Relaxed structures: amorphous Zn42In41Ge17 oxide

A learned potential made each cell by melting and quenching, and DFT then relaxed it at 0 K.

A cell of the glass, with its volume free (Ge7In18O59Zn18), relaxed in r2SCAN+rVV10:
102
Lattice="10.8305 0 0 0 10.8305 0 0 0 10.8305" pbc="T T T"
Zn 10.036 6.016 0.027
O 9.198 9.314 0.006
O 7.682 3.096 0.093
O 5.563 5.017 0.055
In 4.628 0.465 0.314
O 3.175 6.848 0.288
O 6.755 0.376 0.537
In 2.119 8.861 0.582
O 1.592 2.339 0.716
O 4.573 2.478 0.728
O 10.409 4.338 0.931
O 9.16 7.141 1.459
O 0.52 9.865 1.53
In 7.009 6.819 1.585
Ge 9.765 8.985 1.687
In 5.545 3.788 1.948
In 8.731 3.385 2.04
In 1.639 3.999 1.97
Ge 3.498 6.58 1.984
O 3.205 0.108 2.065
In 1.179 0.987 2.272
O 3.546 4.841 2.333
O 7.236 4.911 2.276
Zn 7.198 0.355 2.417
O 5.064 7.15 2.449
O 2.187 7.633 2.472
O 10.062 1.923 2.843
O 8.717 10.049 2.808
O 6.97 2.241 2.864
Zn 10.106 6.342 2.999
O 5.67 10.23 3.134
O 0.656 5.184 3.427
O 10.362 8.211 3.354
O 1.726 2.65 3.572
O 7.434 7.298 3.65
Ge 4.03 10.697 3.612
Zn 1.398 8.818 3.752
In 5.575 8.309 4.103
O 1.017 10.716 4.14
Zn 9.927 0.334 4.158
Zn 10.688 3.323 4.247
O 8.896 4.147 4.192
Zn 8.541 8.668 4.324
O 3.568 9.146 4.379
Zn 7.461 5.546 4.557
O 3.894 1.115 4.815
In 7.457 2.601 4.885
O 6.103 4.199 5.003
Zn 1.177 5.604 5.217
Zn 2.423 2.506 5.321
O 9.054 1.351 5.547
O 5.2 6.945 5.66
O 6.754 9.145 5.706
O 1.444 8.544 5.846
O 9.537 9.457 5.751
O 10.34 6.579 5.893
Zn 1.96 10.498 5.897
O 0.717 3.744 6.035
O 2.777 5.821 6.234
O 6.51 1.367 6.391
Ge 10.617 8.257 6.393
In 3.457 7.842 6.545
In 4.902 4.908 6.551
O 7.593 6.331 6.551
O 3.674 3.16 6.72
In 4.5 1.145 6.918
O 1.679 1.253 6.853
Ge 6.639 7.798 6.937
O 3.661 9.999 7.037
In 8.061 10.656 7.044
In 10.497 2.083 7.136
O 8.958 3.519 7.469
In 9.306 5.538 7.511
In 1.998 4.324 7.734
Zn 7.263 2.694 7.762
O 9.847 0.324 8.015
O 5.203 7.599 8.004
O 7.711 8.78 8.014
O 10.572 8.296 8.155
O 6.092 4.103 8.285
O 0.477 5.652 8.468
O 2.575 7.777 8.532
O 7.249 1.086 8.83
O 0.884 2.861 8.831
O 3.616 5.052 8.827
Zn 1.989 1.262 8.948
Zn 3.199 9.701 8.851
Ge 0.967 7.271 8.952
O 4.025 1.411 9.067
O 8.633 6.05 9.483
In 4.574 3.438 9.685
Zn 10.382 10.426 9.713
In 4.747 6.769 9.829
Zn 8.071 8.156 9.769
O 1.523 10.368 9.757
Zn 7.249 4.763 9.875
Ge 7.88 1.375 10.426
Zn 10.795 2.79 10.53
O 0.605 7.439 10.643
O 3.991 9.442 10.585
O 9.605 1.245 10.74
O 6.467 7.662 10.679

A cell of the glass, with its volume free (Ge7In16O55Zn17), relaxed in r2SCAN+rVV10:
95
Lattice="10.8415 0 0 0 10.8415 0 0 0 10.8415" pbc="T T T"
O 2.937 5.798 0.275
Zn 1.556 9.867 0.341
Zn 2.653 3.823 0.449
O 6.346 0.763 0.54
Zn 4.456 0.239 0.567
O 8.862 1.587 0.841
O 8.433 9.043 0.769
Zn 10.751 2.1 0.946
O 8.507 5.68 1.233
O 2.686 8.683 1.368
O 0.736 0.344 1.654
Ge 7.351 1.642 1.723
Zn 2.223 6.937 1.725
Zn 6.603 5.197 1.775
O 5.212 6.545 1.811
O 10.408 7.68 1.783
O 6.756 3.225 2.174
O 10.399 3.537 2.215
O 2.525 3.398 2.333
In 10.368 5.581 2.302
O 4.095 0.448 2.418
Ge 9.024 8.615 2.378
Zn 3.244 9.537 2.967
O 1.481 5.946 3.068
O 7.379 0.704 3.245
Zn 3.624 2.064 3.259
Ge 0.36 10.686 3.302
O 7.795 7.964 3.414
O 9.731 9.736 3.507
Zn 5.602 0.088 3.581
In 0.829 2.914 3.662
In 5.356 7.131 3.822
O 4.922 9.136 3.938
O 10.419 1.26 4.022
O 6.917 5.629 3.987
Zn 6.509 3.769 4.053
In 2.954 4.848 4.111
O 4.579 3.481 4.227
O 1.695 9.908 4.156
O 9.63 5.938 4.254
O 2.246 1.76 4.689
Ge 8.104 6.79 4.79
In 8.566 1.179 5.004
O 3.841 6.41 5.101
O 1.161 4.332 5.227
O 4.76 0.578 5.371
O 7.198 2.755 5.494
O 6.529 7.584 5.649
In 2.686 0.07 5.84
Zn 5.136 2.4 5.868
In 0.01 6.078 6.048
In 5.758 9.512 6.057
O 7.386 0.036 6.323
O 8.902 7.054 6.381
O 9.699 2.026 6.56
Zn 0.514 2.987 6.555
O 3.869 9.064 6.735
O 1.268 7.515 6.778
In 8.467 3.612 7.105
O 4.483 3.716 7.092
In 3.386 6.987 7.1
O 10.377 4.549 7.459
O 7.171 5.071 7.544
O 1.989 2.426 7.628
In 7.121 7.11 7.728
O 1.924 10.614 7.755
Ge 6.9 0.662 7.93
O 2.289 5.281 8.015
Ge 3.048 3.708 8.106
Zn 1.093 8.874 8.1
O 5.19 0.528 8.231
O 6.533 9.033 8.216
O 7.076 2.433 8.326
O 5.066 6.43 8.598
In 5.687 4.273 8.755
In 3.907 9.786 8.778
O 8.144 0.212 9.127
O 2.852 7.944 9.109
Zn 1.768 1.255 9.17
Zn 0.036 4.245 9.354
O 8.331 6.861 9.544
Zn 1.81 6.385 9.623
O 3.822 3.46 9.687
O 8.967 3.861 9.728
O 0.297 9.248 9.815
Zn 8.306 2.017 9.9
O 2.921 0.171 10.277
O 0.998 2.775 10.298
In 7.009 9.724 10.271
Ge 8.195 5.294 10.387
O 0.12 5.931 10.409
In 9.946 7.786 10.52
O 6.479 4.907 10.565
In 4.556 7.081 10.63
O 5.06 9.162 10.619

A cell of the glass, with its volume free (Ge7In18O59Zn18), relaxed in r2SCAN+rVV10:
102
Lattice="10.9608 0 0 0 10.9608 0 0 0 10.9608" pbc="T T T"
O 0.694 1.296 0.108
O 7.748 4.685 0.225
Ge 2.809 9.2 0.313
O 2.429 4.395 0.357
O 8.711 7.646 0.37
In 9.74 0.398 0.453
In 10.713 8.517 0.539
O 5.655 0.677 0.851
O 5.38 3.438 1.011
Zn 4.728 7.136 1.08
O 2.857 7.625 1.135
O 8.797 2.248 1.238
O 10.706 4.53 1.321
O 5.511 8.903 1.256
O 2.898 10.603 1.373
Ge 6.648 4.556 1.582
In 1.365 6.031 1.557
O 8.126 10.442 1.595
In 7.412 8.47 1.741
Zn 3.609 3.744 1.776
O 10.66 10.084 2.065
O 5.843 5.989 2.203
O 0.052 7.446 2.33
In 4.506 0.414 2.591
Zn 9.706 3.455 2.758
O 7.766 4.3 2.918
O 2.618 5.043 2.892
In 1.411 10.893 2.907
In 7.988 0.683 3.234
O 0.536 1.821 3.174
O 3.676 2.392 3.151
O 8.046 7.648 3.519
In 9.968 8.619 3.72
O 6.078 0.528 3.95
In 1.756 3.305 3.99
O 3.171 10.724 4.038
O 10.886 4.491 4.097
In 7.094 5.877 4.209
O 9.017 2.122 4.314
Zn 3.354 5.917 4.429
O 8.849 10.202 4.669
Zn 4.64 2.919 4.797
O 2.78 7.643 4.896
O 0.697 10.197 4.961
Zn 10.709 1.285 5.056
O 5.305 6.396 5.147
O 6.226 3.902 5.246
O 10.629 7.298 5.227
O 3.124 4.251 5.401
Ge 10.357 5.57 5.361
Zn 7.989 3.183 5.551
O 8.614 5.311 5.638
Zn 1.24 8.401 5.668
Zn 5.63 0.181 5.801
O 1.389 2.162 5.828
In 4.513 8.115 5.854
In 2.547 0.335 5.95
O 4.304 1.585 6.199
Ge 8.825 10.465 6.421
O 4.248 9.95 6.602
Zn 5.37 4.916 6.691
O 7.304 0.303 6.78
O 0.178 5.059 6.851
O 10.121 0.639 6.982
In 2.015 3.815 7.152
O 8.418 3.138 7.445
O 9.286 9.079 7.364
O 1.285 8.351 7.66
Zn 8.394 5.118 7.768
O 4.312 3.829 7.902
O 6.586 5.92 7.902
O 4.309 7.471 7.859
Zn 4.534 1.897 8.049
Zn 10.128 2.401 8.146
O 2.049 10.939 8.058
Zn 3.134 9.144 8.246
Zn 7.405 1.497 8.334
In 0.53 6.544 8.443
In 0.139 10.01 8.361
O 2.192 5.382 8.536
O 1.042 2.698 8.714
O 9.364 6.502 8.772
Ge 5.69 7.086 8.884
Zn 8.558 8.317 9.131
O 5.677 0.717 9.163
O 6.642 8.489 9.361
Zn 2.038 1.121 9.649
O 8.918 1.439 9.657
In 3.714 4.673 9.702
O 6.74 2.866 9.832
O 9.723 3.889 9.806
O 3.955 9.35 9.972
O 9.757 9.748 9.958
O 3.742 2.289 10.056
O 5.032 6.2 10.294
O 1.313 9.397 10.396
Zn 5.728 9.976 10.454
Ge 5.415 1.916 10.616
Ge 8.387 2.959 10.586
O 0.455 6.661 10.6
In 0.659 3.342 10.778
In 9.505 5.779 10.89

A cell of the glass, with its volume free (Ge7In16O55Zn17), relaxed in r2SCAN+rVV10:
95
Lattice="10.6856 0 0 0 10.6856 0 0 0 10.6856" pbc="T T T"
O 1.351 7.527 0.021
O 2.555 2.735 0.112
O 6.921 0.745 0.183
O 0.258 4.857 0.199
Zn 5.579 10.113 0.357
In 10.174 6.912 0.76
In 2.56 9.023 0.813
O 5.668 3.923 0.883
In 8.485 10.27 0.883
Zn 5.161 5.973 0.983
In 1.062 1.482 1.119
O 8.302 6.034 1.342
Zn 3.927 3.254 1.386
O 4.164 10.132 1.617
O 9.651 8.657 1.73
O 6.824 9.176 1.696
In 7.543 4.037 1.904
Zn 0.402 4.392 2.178
O 1.641 10.518 2.232
O 9.701 0.635 2.293
Zn 7.699 7.577 2.446
O 5.694 6.834 2.504
O 1.543 2.933 2.577
O 9.439 3.484 2.671
O 2.926 7.992 2.679
O 0.526 6.284 2.898
Zn 3.253 0.58 2.984
O 4.246 2.312 3.036
In 5.052 8.8 3.048
Zn 0.099 9.673 2.955
O 7.33 1.996 3.09
O 3.273 5.25 3.263
Ge 9.066 1.901 3.361
Ge 2.197 6.643 3.483
O 7.053 4.839 3.805
Zn 5.774 1.472 4.029
In 2.821 3.282 4.243
O 4.643 10.509 4.21
Zn 9.984 7.174 4.339
O 8.267 8.024 4.281
In 5.247 5.891 4.374
O 0.241 8.941 4.72
O 9.74 1.48 4.912
O 5.104 7.898 4.984
O 2.331 1.32 5.101
O 2.09 6.883 5.237
Ge 7.896 4.986 5.365
O 9.555 5.557 5.402
O 4.34 4.333 5.551
O 1.432 3.981 5.735
Zn 6.944 8.061 5.701
In 9.43 10.018 5.684
O 7.372 10.251 5.759
In 3.527 10.49 5.922
O 5.365 1.592 6.033
O 7.666 3.415 6.115
O 6.737 6.044 6.138
In 0.798 2.066 6.342
Zn 5.733 3.447 6.607
In 2.821 5.396 6.58
Zn 1.214 8.106 6.614
Ge 6.373 0.42 6.925
Zn 10.618 5.015 6.892
O 10.096 0.684 7.208
Zn 8.758 2.284 7.249
O 10.015 8.5 7.174
O 2.326 9.546 7.29
O 5.086 9.973 7.42
O 1.223 6.224 7.745
O 4.211 6.436 7.839
O 7.348 8.352 7.807
O 10.201 3.428 7.869
O 7.284 1.341 8.099
O 1.916 1.592 8.109
In 5.421 8.039 8.45
O 5.785 3.943 8.497
O 3.115 4.14 8.451
Ge 8.948 8.253 8.538
Zn 3.393 10.323 8.865
In 0.266 0.149 8.982
Ge 3.026 2.47 9.122
Ge 4.712 5.216 9.055
O 4.48 1.491 9.201
O 9.221 6.762 9.418
In 1.761 5.753 9.718
O 9.303 9.589 9.65
In 6.449 2.424 9.836
Zn 9.945 3.425 9.85
O 6.008 6.351 9.785
O 4.366 8.962 9.947
Zn 7.778 5.616 10.058
O 1.893 10.525 10.18
O 10.283 1.587 10.375
O 8.082 3.718 10.384
O 3.681 5.48 10.527

A cell of the glass, with its volume free (Ge7In18O59Zn18), relaxed in r2SCAN+rVV10:
102
Lattice="10.7924 0 0 0 10.7924 0 0 0 10.7924" pbc="T T T"
Zn 8.564 0.005 0.031
O 1.487 0.549 0.232
Zn 6.659 5.946 0.236
O 1.296 8.627 0.564
Zn 1.265 6.657 0.815
Zn 5.675 8.917 0.932
Zn 9.786 4.42 0.966
O 7.882 4.497 1.004
O 2.663 5.1 1.207
Zn 8.697 7.891 1.214
O 3.988 7.806 1.417
O 0.386 3.11 1.546
In 4.252 3.451 1.528
O 6.889 7.436 1.476
O 9.411 0.318 1.777
In 0.588 10.115 1.804
O 4.07 1.088 1.927
O 10.74 5.89 1.932
O 6.493 10.308 1.987
O 6.161 2.574 2.093
O 9.747 8.664 2.625
Zn 10.143 1.876 2.731
Ge 5.77 0.93 2.799
In 1.405 4.471 2.824
Ge 3.267 7.883 3.017
In 7.349 4.061 3.111
O 5.664 5.246 3.198
O 2.049 9.143 3.221
O 3.169 3.343 3.321
O 0.831 0.735 3.408
Zn 10.21 6.974 3.438
Zn 6.346 7.093 3.402
In 8.301 10.042 3.366
O 9.225 3.344 3.497
O 2.539 6.35 3.59
In 2.758 1.273 3.825
O 7.287 0.994 3.907
O 8.547 6.102 4.104
O 4.644 8.006 4.089
Zn 4.099 4.992 4.186
O 4.737 0.634 4.31
O 7.096 8.578 4.472
O 0.732 4.548 4.822
Zn 1.149 9.336 4.966
O 0.106 7.57 5.194
In 9.432 4.471 5.267
In 5.371 9.568 5.349
Zn 1.594 6.325 5.368
O 9.191 9.752 5.355
O 7.356 3.525 5.478
Zn 7.377 1.55 5.73
In 8.63 7.649 5.744
O 3.183 4.802 5.811
O 3.09 9.627 5.794
O 2.662 1.883 5.904
Zn 4.535 1.672 6.384
O 0.714 10.624 6.352
O 6.06 0.408 6.648
O 5.628 5.789 6.588
O 9.047 1.408 6.741
In 1.583 3.503 6.693
O 8.195 5.687 6.739
Ge 9.816 10.611 6.729
Ge 6.771 4.382 6.944
O 2.769 7.005 6.872
O 10.363 4.107 7.136
Ge 3.206 8.678 7.249
O 5.356 3.267 7.264
Ge 3.916 5.576 7.259
O 7.564 8.464 7.378
Zn 2.026 0.588 7.542
O 4.96 8.807 7.459
Zn 6.177 7.209 8.028
O 2.968 4.328 8.239
O 9.938 7.438 8.226
O 3.763 0.892 8.358
O 0.902 2.054 8.378
In 9.584 2.548 8.421
O 9.703 9.982 8.378
O 7.67 3.889 8.509
O 2.224 9.372 8.527
In 9.281 5.512 8.586
In 5.711 10.582 8.664
O 4.556 6.396 8.794
Zn 4.377 2.755 8.877
Ge 8.469 8.53 8.945
In 0.522 8.518 9.359
O 7.642 6.817 9.486
O 1.94 6.808 9.78
O 7.281 9.713 9.76
O 10.346 4.214 9.881
O 5.655 1.555 9.98
In 3.367 5.273 10.097
O 8.752 1.799 10.16
O 4.534 9.634 10.294
In 1.056 2.532 10.451
O 3.167 2.832 10.535
In 7.043 2.981 10.522
Zn 3.111 8.342 10.477
O 9.473 8.721 10.511
In 3.564 0.657 10.692
O 5.346 4.5 10.768

A cell of the glass, with its volume free (Ge7In16O55Zn17), relaxed in r2SCAN+rVV10:
95
Lattice="10.6544 0 0 0 10.6544 0 0 0 10.6544" pbc="T T T"
O 8.418 2.4 0.165
O 8.525 10.347 0.219
Zn 7.746 6.317 0.301
O 3.807 4.724 0.438
O 0.608 3.238 0.541
In 1.666 1.394 0.836
O 6.927 4.63 0.91
O 9.679 5.88 0.954
In 4.859 8.641 0.994
In 6.82 0.605 1.106
Zn 4.629 3.126 1.107
O 3.239 10.224 1.187
In 9.413 3.856 1.268
O 0.258 8.228 1.331
O 3.094 7.502 1.588
Zn 9.726 9.783 1.606
O 6.524 7.371 1.737
O 3.168 2.251 1.982
Zn 5.755 5.246 2.214
In 1.847 9.175 2.287
O 0.545 0.306 2.373
Zn 10.437 6.702 2.591
O 5.575 10.123 2.579
Zn 4.042 0.643 2.688
O 7.882 1.223 2.8
O 5.63 2.87 2.907
Ge 2.954 6.354 2.927
O 8.363 9.136 2.874
O 3.99 4.966 2.959
O 8.643 3.817 3.21
O 1.341 5.929 3.333
Ge 7.474 7.589 3.289
Ge 7.273 2.707 3.5
O 6.626 5.801 3.805
O 8.989 6.776 3.8
In 3.433 3.236 4.036
O 1.347 2.904 4.083
O 3.794 7.353 4.149
Zn 8.655 10.568 4.086
O 1.611 9.428 4.362
In 1.126 0.856 4.538
O 3.438 1.152 4.503
Zn 5.666 9.849 4.592
O 6.621 8.112 4.802
In 8.287 5.145 4.962
O 9.826 0.859 5.28
O 7.238 2.883 5.256
Zn 0.567 3.992 5.32
In 5.278 6.353 5.336
O 7.272 10.547 5.561
O 4.232 4.445 5.675
In 2.723 8.29 5.669
O 4.373 9.563 6.091
O 9.795 4.688 6.213
O 1.392 6.732 6.199
Zn 7.864 8.861 6.303
Zn 3.804 0.748 6.389
O 6.836 5.51 6.516
In 8.293 1.39 6.617
O 1.862 3.645 6.836
O 9.117 7.465 6.77
In 5.814 3.588 6.854
O 1.801 0.769 6.999
Zn 2.802 5.353 7.03
O 4.037 7.02 6.965
Ge 0.088 7.068 7.317
O 4.946 1.804 7.443
Ge 1.528 2.299 7.881
O 7.672 2.865 7.895
Zn 7.661 6.543 7.976
O 6.849 8.432 7.995
Zn 9.423 4.235 8.088
In 4.78 8.628 8.137
O 10.421 2.446 8.197
O 8.465 10.56 8.303
O 0.657 8.371 8.45
O 10.625 5.844 8.594
Zn 1.677 10.017 8.65
O 5.301 4.55 8.756
O 3.577 10.095 8.873
O 2.594 5.574 8.996
Zn 4.347 1.224 9.197
O 8.112 5.188 9.239
O 2.526 2.334 9.374
Ge 7.699 9.357 9.442
Ge 4.235 5.634 9.646
In 9.583 1.155 9.651
In 6.903 3.511 9.779
O 4.866 7.267 9.888
O 8.518 7.853 9.916
O 0.689 0.196 10.093
In 10.549 7.239 10.174
Zn 1.97 4.184 10.258
O 6.118 9.747 10.253
O 5.592 1.912 10.58
